Relaxed structures: Fm-3m Pt(100) on Pm-3m PdCu3(100)

9 cells of Pt(100) on 5 of PdCu3(100), with [01-1] along [012]; the film is strained by −1.8% and −1.8% in the plane and +2.8% along its normal. The learned potential PET-MAD placed the film on the substrate, for up to three pairs of terminations. DFT then relaxed up to 6 Å on each side of the interface, with the rest of the substrate held and the rest of the film rigid, and the same atoms of each slab alone.

The strained slab of Fm-3m Pt(100) alone (Pt54), relaxed in r2SCAN+rVV10:
54
Lattice="3.6652 7.3305 0 -7.3305 3.6652 0 0 0 23.04" pbc="T T F"
Pt -1.219 2.436 6.517
Pt -3.662 3.657 6.517
Pt -6.106 4.879 6.517
Pt 0.003 4.879 6.517
Pt -2.44 6.1 6.517
Pt -4.884 7.322 6.516
Pt 1.224 7.323 6.516
Pt -1.219 8.544 6.517
Pt -3.662 9.766 6.516
Pt -0.608 0.603 8.502
Pt -3.051 1.824 8.502
Pt -5.495 3.046 8.502
Pt 0.615 3.046 8.502
Pt -1.829 4.268 8.502
Pt -4.273 5.49 8.502
Pt 1.836 5.49 8.502
Pt -0.607 6.711 8.502
Pt -3.051 7.933 8.502
Pt -1.218 2.434 10.51
Pt -3.662 3.656 10.51
Pt -6.105 4.878 10.51
Pt 0.004 4.878 10.51
Pt -2.44 6.1 10.51
Pt -4.883 7.322 10.51
Pt 1.225 7.322 10.51
Pt -1.218 8.543 10.51
Pt -3.662 9.765 10.51
Pt -0.607 0.601 12.524
Pt -3.051 1.823 12.524
Pt -5.494 3.044 12.524
Pt 0.615 3.044 12.524
Pt -1.829 4.266 12.524
Pt -4.272 5.488 12.524
Pt 1.836 5.488 12.524
Pt -0.607 6.71 12.524
Pt -3.051 7.931 12.524
Pt -1.218 2.433 14.539
Pt -3.662 3.655 14.539
Pt -6.106 4.877 14.539
Pt 0.003 4.877 14.539
Pt -2.44 6.098 14.539
Pt -4.884 7.32 14.539
Pt 1.225 7.32 14.539
Pt -1.218 8.542 14.539
Pt -3.662 9.764 14.539
Pt -0.608 0.602 16.504
Pt -3.051 1.823 16.504
Pt -5.495 3.045 16.504
Pt 0.614 3.045 16.504
Pt -1.829 4.267 16.504
Pt -4.273 5.489 16.504
Pt 1.836 5.489 16.504
Pt -0.608 6.71 16.504
Pt -3.051 7.932 16.504

The interface (Cu60Pd20Pt54), relaxed in r2SCAN+rVV10:
134
Lattice="3.6652 7.3305 0 -7.3305 3.6652 0 0 0 38.4" pbc="T T F"
Cu -0.005 1.832 6.758
Cu -5.502 3.663 6.758
Cu -1.836 3.663 6.758
Cu 1.829 3.663 6.758
Cu -3.67 5.497 6.758
Cu -0.005 5.497 6.758
Cu -1.836 7.328 6.758
Cu 1.829 7.328 6.758
Cu -3.67 9.162 6.758
Cu -0.005 9.162 6.758
Cu -1.837 1.832 8.533
Pd -3.669 3.664 8.524
Pd -0.004 3.664 8.524
Cu -5.502 5.497 8.533
Cu -1.837 5.497 8.533
Cu 1.828 5.497 8.533
Pd -3.669 7.33 8.524
Pd -0.004 7.33 8.524
Pd 3.662 7.33 8.524
Cu -1.837 9.162 8.533
Cu -0.009 1.832 10.352
Cu -5.5 3.663 10.352
Cu -1.835 3.664 10.352
Cu 1.83 3.664 10.352
Cu -3.674 5.497 10.352
Cu -0.009 5.498 10.352
Cu -1.835 7.329 10.352
Cu 1.83 7.329 10.352
Cu -3.674 9.163 10.352
Cu -0.009 9.163 10.352
Pd 0 0 12.157
Cu -1.833 1.833 12.157
Pd -3.665 3.665 12.157
Pd 0 3.665 12.157
Cu -5.498 5.498 12.157
Cu -1.833 5.498 12.157
Cu 1.833 5.498 12.157
Pd -3.665 7.33 12.157
Pd 0 7.33 12.157
Cu -1.833 9.163 12.157
Cu -3.665 1.833 13.989
Cu 0 1.833 13.989
Cu -5.498 3.665 13.989
Cu -1.833 3.665 13.989
Cu 1.833 3.665 13.989
Cu -3.665 5.498 13.989
Cu 0 5.498 13.989
Cu -1.833 7.331 13.989
Cu 1.833 7.33 13.989
Cu -3.665 9.163 13.989
Cu -1.837 1.83 15.797
Pd -3.676 3.652 15.813
Pd 0 3.665 15.813
Cu -5.502 5.509 15.799
Cu -1.828 5.487 15.798
Cu 1.837 5.501 15.797
Pd -3.655 7.344 15.813
Pd 0.027 7.328 15.794
Pd 3.639 7.333 15.794
Cu -1.832 9.163 15.812
Cu -0.041 1.823 17.614
Cu -1.854 3.611 17.614
Cu -5.558 3.691 17.581
Cu 1.855 3.722 17.615
Cu -3.664 5.498 17.587
Cu 0.039 5.507 17.614
Cu -1.771 7.305 17.581
Cu 0.022 9.111 17.64
Cu -3.684 9.215 17.64
Cu 1.833 7.329 17.708
Cu -1.853 5.389 19.35
Cu -5.476 5.606 19.348
Cu -1.831 9.164 19.334
Pd -3.78 3.669 19.354
Pd 0 3.664 19.366
Pd -3.548 7.326 19.355
Pd 0.042 0.109 19.516
Pd -0.042 7.221 19.516
Cu -1.938 1.853 19.576
Cu 1.938 5.476 19.576
Pt -2.359 3.877 21.509
Pt -5.351 4.272 21.508
Pt -1.979 6.721 21.51
Pt -4.972 7.116 21.507
Pt -0.401 9.033 21.497
Pt -3.265 9.29 21.495
Pt -0.206 2.194 21.556
Pt 0.208 5.135 21.556
Pt 1.833 7.33 21.55
Pt -3.666 5.5 23.412
Pt 0.044 0.444 23.617
Pt -2.295 1.902 23.575
Pt 2.299 5.43 23.575
Pt -0.041 6.888 23.617
Pt -4.805 3.009 23.745
Pt -2.521 7.991 23.744
Pt 1.159 2.967 23.771
Pt -1.161 4.368 23.772
Pt 1.834 7.332 25.641
Pt -0.605 2.41 25.719
Pt -3.014 3.702 25.675
Pt -5.47 4.84 25.68
Pt 0.606 4.924 25.719
Pt -1.859 6.16 25.681
Pt -4.315 7.298 25.674
Pt -0.574 8.576 25.708
Pt -3.088 9.754 25.709
Pt 0.001 0.613 27.706
Pt -2.442 1.835 27.706
Pt -4.886 3.057 27.706
Pt 1.223 3.057 27.706
Pt -1.221 4.278 27.706
Pt -3.664 5.5 27.706
Pt 2.445 5.5 27.706
Pt 0.001 6.722 27.706
Pt -2.442 7.943 27.706
Pt -0.61 2.445 29.721
Pt -3.054 3.667 29.721
Pt -5.497 4.889 29.721
Pt 0.611 4.889 29.721
Pt -1.832 6.111 29.721
Pt -4.276 7.332 29.721
Pt 1.833 7.332 29.721
Pt -0.61 8.554 29.721
Pt -3.054 9.776 29.721
Pt 0 0.614 31.686
Pt -2.443 1.835 31.686
Pt -4.887 3.057 31.686
Pt 1.222 3.057 31.686
Pt -1.221 4.279 31.686
Pt -3.665 5.501 31.686
Pt 2.444 5.501 31.686
Pt 0 6.722 31.686
Pt -2.443 7.944 31.686
